Relaxed surfaces of Zn16ZrGe15As8P24 (P1)

Miller indices refer to the conventional cell with roughly a = 12.1 Å, b = 12.3 Å, c = 11.0 Å, alpha = 116.7°, beta = 63.2°, gamma = 101.7°. A slab's termination, or an adsorbate's site, needn't be the most stable one. Unless it was free, the lattice is the bulk crystal's, which may come from another functional.

A (112) slab (24 As, 45 Ge, 72 P, 48 Zn and 3 Zr atoms), relaxed in r2SCAN with the first 64 atoms held:
192
Lattice="19.0156 0 0 -6.5606 17.8965 0 0 0 24.9002" pbc="T T F"
Ge -1.72 6.197 11.443
P 2.06 8.436 11.443
Zr 4.57 8.397 11.395
Ge -1.816 12.912 11.448
Ge 4.677 1.711 11.461
P 11.798 1.742 11.516
Zn 14.169 1.697 11.541
P 2.331 1.767 11.491
P 8.659 3.939 11.46
Ge 11.002 3.948 11.46
P -0.846 4.015 11.47
P 14.949 6.203 11.451
P 11.706 8.452 11.515
P -1.024 10.705 11.515
P 8.561 10.656 11.451
Ge 10.907 10.666 11.454
P -4.157 12.906 11.471
P 5.302 12.935 11.527
P 2.157 15.141 11.461
Ge 4.508 15.147 11.462
P 11.628 15.169 11.508
Zn 1.272 17.34 11.537
P -1.085 17.398 11.507
P 8.475 17.378 11.472
Ge 10.824 17.379 11.455
Zn 1.509 3.984 11.552
P 5.462 6.058 11.559
Zn 7.821 6.141 11.552
Zn 14.071 8.392 11.581
Zn 1.328 10.683 11.573
Zn 7.667 12.851 11.563
Zn -5.013 15.118 11.58
P 15.09 2.937 13.333
Zn 1.613 0.615 13.433
P 8.616 0.6 13.419
As 18.181 0.617 13.439
Ge 10.941 0.653 13.415
Zn 7.915 2.853 13.434
Ge 17.394 2.916 13.375
Zn 14.232 5.13 13.419
P 8.581 7.32 13.447
Ge 10.925 7.359 13.438
Ge -1.783 9.598 13.446
Zn 7.832 9.564 13.437
As 11.698 11.795 13.446
Zn 14.15 11.802 13.441
As -1.011 14.036 13.435
Zn 1.442 14.045 13.436
P 8.504 13.999 13.445
Ge 10.849 14.067 13.431
Zn 7.771 16.233 13.426
Ge -1.863 16.307 13.435
As 5.315 16.306 13.431
As 5.469 2.795 13.48
P 2.292 5.095 13.469
Ge 4.634 5.055 13.475
As 11.778 5.086 13.457
As -0.962 7.312 13.461
Zn 1.48 7.317 13.454
As 5.376 9.636 13.505
P 14.891 9.558 13.459
P 2.186 11.805 13.462
Ge 4.53 11.882 13.481
P -4.201 16.27 13.464
P 11.72 1.594 7.317
P -0.967 3.796 7.291
P 5.365 6.065 7.324
P 11.669 8.315 7.311
P -0.993 10.479 7.308
P 5.306 12.838 7.261
Zr -4.967 15.216 7.257
P -1.173 17.206 7.324
P 11.674 15.18 7.444
P 14.752 6.105 7.545
P 8.473 10.661 7.498
P 2.159 1.604 7.59
P 8.478 3.878 7.562
P 2.109 8.341 7.561
P 1.999 15.049 7.553
P 8.269 17.309 7.557
P -4.153 12.94 7.7
Zn 4.498 1.339 8.029
Ge 13.824 1.455 8
Zn 10.814 3.619 8.024
Ge 1.14 3.662 7.981
Zn -1.926 5.809 7.983
Ge 7.47 5.92 8.003
Zn 4.455 8.099 8.006
Ge 13.768 8.159 8.009
Ge 1.108 10.372 8.006
Zn 10.788 10.361 7.998
Zn -1.838 12.494 8.023
Ge 7.406 12.675 7.984
Zn 4.354 14.829 8.004
Ge 0.95 17.074 7.973
Zn 10.586 17.142 8.022
P 5.48 9.658 9.424
Zn 4.733 11.901 9.409
Zn 11.052 14.096 9.444
As 8.698 0.581 9.51
Zn 11.175 0.64 9.467
P 5.473 2.811 9.549
Ge 7.817 2.841 9.534
As 15.034 2.844 9.515
Zn 17.51 2.888 9.467
As 2.329 5.086 9.498
Zn 4.808 5.073 9.456
Ge 14.12 5.091 9.538
P -0.983 7.297 9.511
Ge 1.346 7.317 9.511
As 8.65 7.333 9.519
Zn 11.114 7.353 9.459
Zn -1.616 9.58 9.47
Ge 7.795 9.61 9.457
As 2.263 11.79 9.542
Ge 14.045 11.814 9.541
Ge 1.342 14.035 9.544
As -4.224 16.229 9.536
Zn -1.77 16.291 9.501
Ge 1.524 0.599 9.601
P 18.189 0.63 9.587
P 11.783 5.082 9.565
As 14.934 9.556 9.555
P 11.712 11.822 9.556
P -0.995 14.033 9.56
As 8.566 14.026 9.561
P 5.306 16.274 9.571
Ge 7.646 16.27 9.554
P 11.682 1.758 15.322
P -0.842 4.002 15.298
P 5.436 6.229 15.346
P 11.753 8.462 15.336
P -0.947 10.7 15.338
P 11.685 15.154 15.335
P -1.044 17.384 15.344
P 2.338 1.754 15.42
Zr 14.204 1.759 15.418
Ge 1.499 3.954 15.37
P 8.615 4.001 15.415
Ge 7.781 6.196 15.369
P 14.95 6.244 15.405
Ge 14.106 8.433 15.376
P 2.267 8.479 15.409
Ge 1.403 10.669 15.373
P 8.575 10.698 15.409
P -4.123 12.943 15.414
Ge 7.717 12.888 15.374
P 5.364 12.976 15.362
Ge -4.981 15.133 15.376
P 2.177 15.188 15.407
Ge 1.301 17.371 15.356
Zn 4.568 15.201 15.546
P 8.521 17.282 15.48
Zn 4.718 1.707 15.587
Zn 10.981 4.014 15.586
Zn -1.689 6.208 15.578
Zn 4.659 8.467 15.604
Zn 10.96 10.689 15.562
Zn -1.738 12.929 15.554
Zn 10.903 17.376 15.553
Zn 10.864 0.26 16.906
Ge 1.189 0.401 16.883
Zn 17.283 2.546 16.865
Ge 7.48 2.637 16.885
Zn 4.526 4.767 16.902
Ge 13.819 4.898 16.9
Zn 10.837 7 16.889
Ge 1.111 7.121 16.865
Zn -1.863 9.237 16.889
Ge 7.424 9.353 16.88
Zn 4.458 11.488 16.901
Ge 13.74 11.589 16.874
Zn 10.753 13.699 16.895
Ge 1.032 13.83 16.874
Zn -1.957 15.926 16.9
Ge 7.341 15.961 16.927
As 8.468 0.504 17.479
As 2.129 5.009 17.469
As 8.443 7.237 17.466
As 14.761 9.478 17.472
As 2.059 11.719 17.467
As 8.358 13.851 17.519
As -4.352 16.182 17.48
P 18.126 0.538 17.628
P 5.408 2.767 17.646
As 14.947 2.938 17.626
P 11.724 5.011 17.639
P -0.962 7.244 17.628
P 11.667 11.709 17.632
P -1.042 13.938 17.636
P 5.252 16.178 17.642
P 5.361 9.503 17.669

A (112) slab (24 As, 45 Ge, 72 P, 48 Zn and 3 Zr atoms), relaxed in r2SCAN with the first 64 atoms held:
192
Lattice="19.0156 0 0 -6.5606 17.8965 0 0 0 24.9343" pbc="T T F"
P 5.505 9.638 11.395
Ge 7.809 9.618 11.437
As 8.674 0.599 11.509
Zn 11.126 0.606 11.503
P 18.178 0.61 11.524
Ge 1.506 0.686 11.543
P 5.479 2.803 11.507
As 14.98 2.841 11.498
Zn 17.434 2.849 11.499
Ge 7.825 2.872 11.494
Zn 4.747 5.038 11.488
As 2.291 5.11 11.494
P 11.79 5.074 11.527
Ge 14.129 5.112 11.498
P -0.968 7.301 11.481
As 8.596 7.319 11.502
Zn 11.044 7.316 11.495
Ge 1.356 7.354 11.478
As 14.9 9.496 11.542
Zn -1.67 9.554 11.496
As 2.193 11.787 11.52
Zn 4.647 11.831 11.482
P 11.722 11.796 11.531
Ge 14.065 11.756 11.538
P -1.004 14.021 11.509
As 8.468 14.013 11.523
Zn 10.911 14.018 11.516
Ge 1.34 14.061 11.501
Zn -1.753 16.265 11.499
P 5.306 16.259 11.521
Ge 7.648 16.299 11.509
As -4.209 16.337 11.568
Ge 4.677 1.711 13.419
P 2.331 1.767 13.449
P 8.659 3.939 13.418
Ge 11.002 3.948 13.418
P -0.846 4.015 13.427
Ge -1.72 6.197 13.401
P 14.949 6.203 13.409
P 2.06 8.436 13.401
Zr 4.57 8.397 13.353
P 8.561 10.656 13.408
Ge 10.907 10.666 13.412
P -4.157 12.906 13.428
Ge -1.816 12.912 13.406
P 2.157 15.141 13.419
Ge 4.508 15.147 13.42
P 8.475 17.378 13.43
Ge 10.824 17.379 13.412
P 11.798 1.742 13.474
Zn 14.169 1.697 13.498
Zn 1.509 3.984 13.51
P 5.462 6.058 13.516
Zn 7.821 6.141 13.509
Zn 14.071 8.392 13.539
P 11.706 8.452 13.473
P -1.024 10.705 13.472
Zn 1.328 10.683 13.53
P 5.302 12.935 13.485
Zn 7.667 12.851 13.521
Zn -5.013 15.118 13.538
P 11.628 15.169 13.465
Zn 1.272 17.34 13.495
P -1.085 17.398 13.464
As 5.352 2.716 7.244
As 11.642 4.945 7.241
As -1.031 7.17 7.23
As 5.286 9.45 7.206
As 11.599 11.684 7.231
As -1.114 13.896 7.24
As 5.173 16.152 7.236
As 18.066 0.474 7.251
P -4.067 16.353 7.362
P 14.954 2.693 7.546
P 8.407 13.867 7.51
P 8.644 0.473 7.565
P 2.262 4.941 7.565
P 8.568 7.189 7.563
P 14.876 9.366 7.555
P 2.17 11.653 7.566
Zn 1.324 0.409 8.042
Zn 7.616 2.553 8.05
Zn 13.91 4.77 8.032
Zn 1.234 7.026 8.041
Zn 7.549 9.283 8.031
Zn 13.861 11.454 8.049
Ge 10.646 13.648 8.034
Ge -1.934 15.937 8.009
Zn 7.439 15.972 8.039
Ge 10.888 0.242 8.069
Ge 17.2 2.463 8.058
Ge 4.506 4.704 8.075
Ge 10.813 6.944 8.065
Ge -1.889 9.154 8.057
Ge 4.417 11.424 8.056
Zn 1.142 13.735 8.054
Zr -4.976 15.118 9.357
Ge 14.156 1.702 9.496
Zn 4.696 1.768 9.499
P 11.813 1.768 9.528
Ge 1.46 3.946 9.51
P -0.887 3.991 9.512
Zn 10.999 4.028 9.52
Zn -1.733 6.236 9.485
P 5.437 6.237 9.528
Ge 7.78 6.169 9.5
Ge 14.084 8.384 9.512
Zn 4.624 8.509 9.463
P 11.743 8.473 9.522
Ge 1.394 10.628 9.504
P -0.946 10.674 9.514
P 8.593 10.717 9.545
Zn 10.969 10.756 9.503
Zn -1.717 12.93 9.494
Ge 7.684 12.883 9.492
P 5.339 12.965 9.5
Zn 4.522 15.226 9.505
P 11.515 15.188 9.483
P -1.036 17.415 9.536
Ge 1.301 17.354 9.505
Zn 10.792 17.474 9.524
P 2.313 1.773 9.636
P 8.617 3.98 9.592
P 14.906 6.194 9.58
P 2.234 8.446 9.595
P -4.089 12.782 9.644
P 2.139 15.164 9.597
P 8.422 17.406 9.595
Ge 17.311 2.898 15.321
P 8.666 0.646 15.419
Ge 11.012 0.642 15.405
As 18.21 0.639 15.361
As 5.484 2.772 15.441
P 14.993 2.851 15.415
Ge 4.627 5.026 15.445
As 11.801 5.098 15.396
Zn 14.275 5.109 15.416
As -0.941 7.315 15.404
P 8.572 7.384 15.439
Ge 10.917 7.35 15.399
Ge -1.794 9.583 15.407
As 5.43 9.641 15.437
As 11.722 11.804 15.386
As -0.99 14.035 15.383
P 8.494 14.085 15.42
Ge 10.837 14.058 15.391
Ge -1.865 16.289 15.395
As 5.343 16.292 15.401
Zn 1.632 0.701 15.461
Zn 7.929 2.913 15.455
P 2.276 5.128 15.472
Zn 1.497 7.391 15.485
P 14.878 9.586 15.464
Zn 7.879 9.668 15.502
P 2.186 11.861 15.458
Ge 4.534 11.869 15.457
Zn 14.168 11.871 15.475
Zn 1.456 14.129 15.47
P -4.207 16.319 15.456
Zn 7.79 16.371 15.478
Ge 1.339 3.584 16.906
Ge 7.623 5.865 16.882
Ge 13.952 8.048 16.913
Ge 1.262 10.316 16.882
Ge 7.596 12.576 16.897
Ge -5.108 14.768 16.89
Ge 1.187 17.022 16.879
Zn 4.347 1.361 17.016
Zn 10.575 3.753 16.976
Zn -2.05 5.875 16.968
Zn 4.293 8.155 16.954
Zn 10.618 10.39 16.989
Zn -2.094 12.608 16.976
Zn 4.219 14.889 16.991
Zn 10.636 17.067 16.979
P 11.812 1.766 17.256
P -0.944 3.807 17.339
P 5.376 6.085 17.384
P 11.691 8.3 17.385
P -0.999 10.539 17.376
P 5.336 12.839 17.416
P 11.645 14.981 17.384
P -1.081 17.204 17.387
P 8.424 17.453 17.483
P 2.134 1.638 17.641
Zr 14.252 1.823 17.608
P 8.39 3.915 17.62
P 14.758 6.088 17.606
P 2.085 8.385 17.61
P 8.417 10.644 17.648
P -4.3 12.832 17.627
P 2.004 15.092 17.623

A (1-32) slab (24 As, 45 Ge, 72 P, 48 Zn and 3 Zr atoms), relaxed in r2SCAN with the first 64 atoms held:
192
Lattice="19.0053 0 0 6.5196 17.875 0 0 0 24.9422" pbc="T T F"
P 11.879 1.679 11.436
P 5.388 3.932 11.405
As 15.062 3.885 11.444
Ge 14.292 8.321 11.441
P 11.955 8.366 11.443
P 5.642 10.566 11.423
As 15.141 10.594 11.448
As 8.872 12.806 11.416
P 12.022 15.062 11.448
As 21.502 15.061 11.445
Zn 23.955 15.055 11.402
Zn 17.606 17.343 11.449
P 24.705 17.289 11.446
As 2.36 1.645 11.45
Zn 4.803 1.641 11.457
Ge 14.219 1.614 11.454
Zr 7.882 3.781 11.458
Zn 17.51 3.85 11.469
Zn 11.217 6.131 11.456
P 18.252 6.073 11.481
Ge 20.59 6.078 11.462
As 8.766 6.2 11.499
Zn 4.913 8.324 11.459
As 21.473 8.338 11.471
Ge 7.985 10.55 11.453
Zn 17.591 10.597 11.522
Zn 11.299 12.819 11.46
P 18.331 12.836 11.453
Ge 20.669 12.787 11.456
Ge 14.362 15.027 11.462
Ge 8.042 17.249 11.474
As 15.168 17.312 11.456
Zn 17.372 0.571 13.343
Zn 17.439 7.272 13.344
Zn 11.124 9.509 13.336
Zn 4.82 11.719 13.301
P 5.77 13.901 13.291
Zn 17.506 13.983 13.344
Zn 11.199 16.218 13.338
P 14.992 0.51 13.375
P 5.542 0.55 13.429
Ge 1.575 2.777 13.446
Zn 11.092 2.789 13.371
P 18.233 2.771 13.436
P 2.36 4.99 13.392
P 11.915 5.015 13.435
Ge 14.265 5.011 13.44
Zn 4.713 5.059 13.361
P 15.067 7.221 13.358
P 5.622 7.256 13.449
P 8.755 9.509 13.41
P 11.995 11.717 13.436
Ge 14.34 11.717 13.447
P 21.456 11.7 13.383
Ge 8.083 13.936 13.392
P 15.138 13.924 13.388
P 8.834 16.164 13.393
P 18.298 16.217 13.399
Ge 20.63 16.205 13.404
Ge 7.891 0.503 13.505
P 8.729 2.663 13.54
Ge 7.971 7.304 13.476
P 18.307 9.481 13.466
Ge 20.659 9.487 13.451
P 15.012 3.963 7.241
P 8.792 12.917 7.243
P 21.501 15.184 7.243
P 15.203 17.318 7.211
P 2.328 1.74 7.266
P 8.707 6.209 7.274
P 21.352 8.487 7.271
Zr 17.56 10.373 7.296
As 11.821 1.67 7.369
As 5.416 3.972 7.42
As 11.812 8.44 7.426
P 15.19 10.606 7.377
As 5.486 10.692 7.414
As 11.881 15.141 7.434
As 24.597 17.396 7.432
As 18.07 6.268 7.459
As 18.306 12.811 7.535
Ge 4.403 1.863 8.017
Zn 14.186 1.938 7.981
Ge 17.08 4.117 7.998
Zn 7.814 4.205 7.994
Ge 10.785 6.329 8.022
Zn 20.458 6.494 7.995
Ge 4.442 8.592 7.999
Zn 14.2 8.626 8.001
Zn 7.884 10.934 7.996
Ge 10.861 13.026 8.025
Zn 20.687 13.187 8.004
Ge 23.575 15.285 8.003
Zn 14.28 15.358 8.001
Ge 17.272 17.458 7.996
Zn 7.976 17.622 8.024
Zn 7.95 0.476 9.261
Zn 1.612 2.759 9.334
Zn 14.322 4.982 9.331
Zn 7.997 7.247 9.342
Zn 14.404 11.675 9.327
Zn 8.094 13.926 9.328
Zn 20.758 16.157 9.33
P 8.828 2.671 9.413
Ge 11.152 2.745 9.447
Zn 20.643 9.442 9.402
P 5.703 13.907 9.446
P 5.564 0.509 9.472
Ge 17.403 0.553 9.531
P 18.234 2.758 9.473
P 2.343 5.009 9.517
Ge 4.677 5.036 9.482
P 11.94 4.965 9.467
P 5.586 7.21 9.45
P 8.799 9.466 9.543
Ge 11.154 9.492 9.527
P 18.264 9.461 9.545
Ge 4.84 11.714 9.527
P 12.014 11.678 9.483
Ge 17.527 13.928 9.523
P 18.374 16.13 9.507
Ge 11.232 16.189 9.531
P 15.057 0.502 9.568
P 15.129 7.198 9.575
Ge 17.482 7.267 9.606
P 21.5 11.675 9.566
P 15.181 13.904 9.561
P 8.881 16.156 9.573
P 2.381 1.667 15.343
P 15.071 3.894 15.331
P 21.456 8.369 15.348
As 5.683 10.599 15.348
P 15.139 10.584 15.337
P 8.849 12.836 15.309
P 21.314 15.135 15.343
As 11.943 1.648 15.393
Zn 14.41 1.624 15.42
Ge 4.723 1.654 15.356
As 5.635 3.902 15.363
Ge 17.412 3.893 15.358
P 8.766 6.134 15.355
Ge 11.104 6.121 15.365
As 18.307 6.143 15.373
Zn 20.77 6.108 15.434
Zn 14.471 8.316 15.412
Ge 4.791 8.355 15.366
As 12.002 8.369 15.363
Ge 17.478 10.583 15.385
Ge 11.181 12.821 15.353
As 18.37 12.839 15.376
Zn 20.834 12.8 15.445
Zr 23.808 14.896 15.437
As 12.074 15.073 15.364
Zn 8.214 17.283 15.43
P 15.19 17.252 15.385
Ge 17.522 17.286 15.365
As 24.747 17.32 15.433
Zn 8.103 3.863 15.532
Zn 8.142 10.589 15.454
Zn 14.535 14.988 15.459
Zn 7.732 0.882 16.912
Ge 17.053 0.883 16.92
Zn 1.402 3.136 16.882
Ge 10.758 3.054 16.92
Ge 4.437 5.294 16.894
Zn 14.109 5.358 16.878
Ge 17.12 7.531 16.908
Zn 7.794 7.6 16.893
Ge 10.808 9.761 16.893
Zn 20.48 9.832 16.89
Zn 14.166 12.028 16.889
Ge 17.176 14.223 16.924
Zn 7.934 14.269 16.898
Ge 10.885 16.47 16.897
Zn 20.429 16.602 16.934
Ge 4.54 11.947 16.961
P 5.382 0.634 17.338
P 11.771 5.096 17.344
P 5.455 7.329 17.345
P 11.825 11.796 17.338
P 18.065 2.92 17.367
P 18.143 9.564 17.367
P 18.109 16.299 17.389
P 5.665 13.836 17.55
P 14.94 0.719 17.591
P 2.333 5.156 17.579
P 15.011 7.388 17.579
P 8.707 9.625 17.589
P 21.405 11.852 17.585
P 15.077 14.042 17.614
P 8.783 16.324 17.581
P 8.671 2.883 17.659

A (110) slab (16 As, 30 Ge, 48 P, 32 Zn and 2 Zr atoms), relaxed in r2SCAN with the first 64 atoms held:
128
Lattice="11.0422 0 0 -0.0097 15.488 0 0 0 28.7813" pbc="T T F"
Ge 1.336 0.939 11.491
Ge 6.844 0.949 11.483
P 2.697 2.856 11.496
P 8.214 2.855 11.481
Ge 1.378 4.799 11.473
Ge 6.897 4.8 11.472
P 2.728 6.715 11.511
P 8.259 6.701 11.519
P 8.279 10.599 11.495
Zn 1.261 12.468 11.531
Zn 6.852 12.496 11.517
As 2.72 14.445 11.471
As 8.272 14.484 11.525
Zn 1.352 8.628 11.586
Zn 6.932 8.643 11.575
P 2.692 10.571 11.661
P 0.021 0.901 13.439
P 5.467 0.857 13.386
Zn 4.059 2.764 13.432
Zn 9.581 2.761 13.395
As 5.479 4.765 13.439
Ge 4.086 6.745 13.42
Ge 9.592 6.72 13.439
P 5.458 8.643 13.436
P 10.947 8.63 13.448
Ge 9.64 10.586 13.41
P 5.487 12.472 13.45
As 11.014 4.754 13.451
Ge 4.116 10.572 13.487
P 10.982 12.509 13.476
Zn 4.137 14.394 13.454
Zn 9.673 14.469 13.53
Ge 6.814 0.85 15.29
Ge 1.419 0.854 15.328
P 8.13 2.742 15.251
P 2.715 14.399 15.344
P 2.734 2.794 15.385
Zn 1.443 4.768 15.413
Zn 6.895 4.752 15.429
P 2.775 6.707 15.365
P 8.272 6.682 15.378
Zn 6.809 8.549 15.377
Zn 1.287 8.56 15.374
As 2.715 10.545 15.447
As 8.233 10.546 15.386
Ge 1.309 12.519 15.377
Ge 6.827 12.519 15.368
P 8.182 14.434 15.375
As 0.032 0.804 17.285
As 5.468 0.843 17.313
Ge 4.068 2.819 17.305
Zr 9.548 2.879 17.304
P 5.442 4.723 17.314
P 0.012 4.888 17.294
Ge 4.128 6.675 17.288
Ge 9.666 6.742 17.27
P 5.479 8.587 17.329
P 10.995 8.649 17.318
P 5.505 12.479 17.316
P 11.021 12.486 17.314
Zn 4.032 14.342 17.312
Zn 9.561 14.346 17.314
Zn 4.156 10.537 17.401
Zn 9.652 10.568 17.38
As 2.911 2.985 7.271
As 8.445 2.974 7.259
P 2.609 10.567 7.301
P 8.343 6.732 7.449
P 2.775 6.766 7.486
P 2.961 14.517 7.455
P 8.539 14.528 7.458
P 8.398 10.58 7.572
Zn 1.779 0.95 8.029
Zn 7.319 0.937 8.03
Ge 7.252 4.785 8.043
Zn 1.663 12.674 8.02
Ge 1.723 4.807 8.053
Ge 7.305 8.641 8.125
Ge 1.657 8.689 8.058
Zn 7.318 12.651 8.052
Ge 4.113 14.559 9.433
P 5.499 0.977 9.54
Zn 9.594 2.834 9.526
Zn 4.063 2.853 9.525
Zn 4.081 6.632 9.545
Zn 9.594 6.643 9.546
Zr 3.951 10.756 9.451
P 5.517 12.685 9.54
Ge 9.622 14.518 9.468
P 11.019 0.937 9.562
P 5.519 4.773 9.571
P 11.032 4.776 9.579
As 5.47 8.643 9.565
As 10.941 8.664 9.626
Ge 9.618 10.699 9.552
P 10.975 12.582 9.581
P 2.693 2.804 19.216
P 8.188 10.504 19.232
Ge 1.346 12.408 19.24
Ge 6.873 12.413 19.241
P 2.647 14.366 19.222
P 8.166 14.386 19.231
Zn 1.232 4.709 19.344
As 8.235 6.635 19.28
As 2.719 6.661 19.299
Ge 1.253 8.618 19.315
Ge 6.784 8.603 19.322
P 2.673 10.506 19.252
Zn 1.394 0.838 19.353
Zn 6.849 0.825 19.378
P 8.153 2.772 19.428
Zn 6.688 4.7 19.358
Ge 4.428 2.857 20.733
Ge 4.38 14.424 20.669
Ge 9.92 14.436 20.663
Ge 9.992 2.838 20.759
Zn 10.132 6.591 20.844
Zn 4.415 10.408 20.781
Zn 9.925 10.397 20.766
Zn 4.597 6.635 20.868
P 11.01 0.835 21.333
P 0.19 8.578 21.336
As 0.089 12.493 21.338
As 5.625 12.504 21.348
P 5.416 0.85 21.351
P 5.732 8.598 21.352
P 0.12 4.575 21.479
P 5.557 4.589 21.506

A (1-10) slab (16 As, 30 Ge, 48 P, 32 Zn and 2 Zr atoms), relaxed in r2SCAN with the first 64 atoms held:
128
Lattice="11.0422 0 0 0.0481 15.5026 0 0 0 28.699" pbc="T T F"
P 5.49 1.051 11.437
Zn 6.943 2.936 11.447
As 0.02 4.914 11.429
As 5.527 4.926 11.44
P 0.061 8.8 11.449
P 5.538 12.641 11.441
P 0.043 12.667 11.403
Zn 1.408 14.599 11.408
Zn 6.859 14.585 11.38
Zn 1.491 2.952 11.463
Ge 1.427 6.893 11.455
Ge 6.945 6.894 11.456
P 5.577 8.802 11.456
Ge 1.383 10.748 11.469
Ge 6.908 10.739 11.47
P 0.06 1.073 11.602
Zn 4.117 8.821 13.316
Zn 9.63 8.823 13.311
P 8.313 10.792 13.349
Zn 9.735 12.681 13.326
Ge 4.176 1.096 13.388
P 2.824 3.02 13.401
P 8.32 3.006 13.377
Ge 9.64 4.945 13.395
Ge 4.134 4.965 13.42
P 2.776 6.873 13.371
P 8.307 6.866 13.357
P 2.738 10.761 13.385
Zn 4.229 12.606 13.401
As 2.828 14.611 13.396
As 8.318 14.665 13.356
Ge 9.714 1.115 13.455
Zn 6.857 3.026 15.244
P 5.527 1.074 15.301
Zn 1.335 3.029 15.254
P 5.506 4.968 15.318
P 10.996 4.956 15.305
Zn 1.4 6.818 15.285
Zn 6.98 6.829 15.3
As 11.056 8.842 15.301
As 5.62 8.87 15.261
Ge 7.007 10.827 15.292
Ge 1.361 10.865 15.288
P 5.61 12.716 15.32
P 11.055 12.769 15.275
Ge 1.39 14.673 15.349
Ge 6.925 14.665 15.339
P 11.043 1.086 15.363
As 2.763 2.976 17.24
As 8.281 3.037 17.24
Ge 4.164 4.936 17.248
P 2.74 6.762 17.228
P 8.322 10.79 17.233
P 2.676 10.923 17.179
Zn 9.648 12.742 17.183
Zn 4.128 12.779 17.18
Zn 4.204 1.022 17.251
Zn 9.7 1.044 17.282
Ge 9.688 5.013 17.261
P 8.327 6.929 17.255
Zr 4.094 8.871 17.337
Ge 9.656 8.87 17.276
P 2.76 14.694 17.255
P 8.286 14.679 17.256
As 0.09 1.083 7.191
P 10.924 8.625 7.282
P 5.384 8.682 7.278
As 5.358 1.089 7.418
P 0.022 4.913 7.444
P 5.458 4.998 7.377
P 10.846 12.626 7.399
P 5.289 12.661 7.412
Zn 0.905 10.646 7.901
Zn 6.415 10.695 7.914
Ge 1.026 6.895 8.035
Ge 6.522 6.952 8.021
Zn 1.144 14.42 7.974
Zn 6.586 14.484 8.001
Ge 1.127 2.994 8.055
Ge 6.498 3.101 8.061
Zr 9.749 1.018 9.439
Zn 4.104 4.944 9.42
Zn 9.619 4.983 9.416
Zn 9.831 8.735 9.439
Ge 9.766 12.614 9.417
Ge 4.244 12.674 9.444
Ge 4.115 1 9.517
P 2.842 2.973 9.544
P 8.257 3.067 9.454
P 2.782 6.882 9.532
P 8.28 6.904 9.52
Zn 4.297 8.753 9.452
As 2.798 10.702 9.466
As 8.317 10.661 9.46
P 8.358 14.493 9.507
P 2.851 14.581 9.537
As 5.622 12.742 19.142
As 0.094 12.763 19.138
P 0.016 1.155 19.213
P 5.547 1.155 19.185
P 5.534 4.987 19.186
P 11.045 4.969 19.195
Zn 1.408 6.868 19.231
P 11.066 8.846 19.158
Zn 1.435 10.741 19.215
Zn 7.029 10.755 19.243
Ge 1.436 14.793 19.205
Ge 6.955 14.784 19.202
Ge 1.404 3.067 19.294
Ge 6.921 3.077 19.295
Zn 7.003 6.864 19.261
P 5.641 8.859 19.354
Ge 3.798 12.762 20.621
Ge 9.33 12.764 20.633
Zn 3.761 1.21 20.688
Zn 9.269 1.193 20.708
Zn 3.72 5.008 20.705
Zn 9.259 4.962 20.731
Ge 3.821 8.878 20.723
Ge 9.365 8.851 20.717
P 2.673 14.669 21.181
P 8.174 14.654 21.193
P 2.528 3.085 21.278
P 8.029 3.064 21.291
P 8.319 10.835 21.308
P 2.74 10.851 21.271
As 8.193 7.022 21.515
As 2.591 7.052 21.464
